Relaxed crystal structures

TlTe (Fm-3m), relaxed in r2SCAN:
{"group": "Fm-3m", "cell": {"a": 6.388}, "sites": [["Tl", "4a", 0, 0, 0], ["Te", "4b", 0.5, 0.5, 0.5]]}

PoTe (Fm-3m), relaxed in r2SCAN:
{"group": "Fm-3m", "cell": {"a": 6.527}, "sites": [["Po", "4a", 0, 0, 0], ["Te", "4b", 0.5, 0.5, 0.5]]}

PbSb (Fm-3m), relaxed in r2SCAN:
{"group": "Fm-3m", "cell": {"a": 6.322}, "sites": [["Pb", "4a", 0, 0, 0], ["Sb", "4b", 0.5, 0.5, 0.5]]}

PbAs (Fm-3m), relaxed in r2SCAN:
{"group": "Fm-3m", "cell": {"a": 5.947}, "sites": [["Pb", "4a", 0, 0, 0], ["As", "4b", 0.5, 0.5, 0.5]]}

CaBi (Fm-3m), relaxed in r2SCAN:
{"group": "Fm-3m", "cell": {"a": 6.514}, "sites": [["Ca", "4a", 0, 0, 0], ["Bi", "4b", 0.5, 0.5, 0.5]]}

TlPo (Fm-3m), relaxed in r2SCAN:
{"group": "Fm-3m", "cell": {"a": 6.541}, "sites": [["Tl", "4a", 0, 0, 0], ["Po", "4b", 0.5, 0.5, 0.5]]}
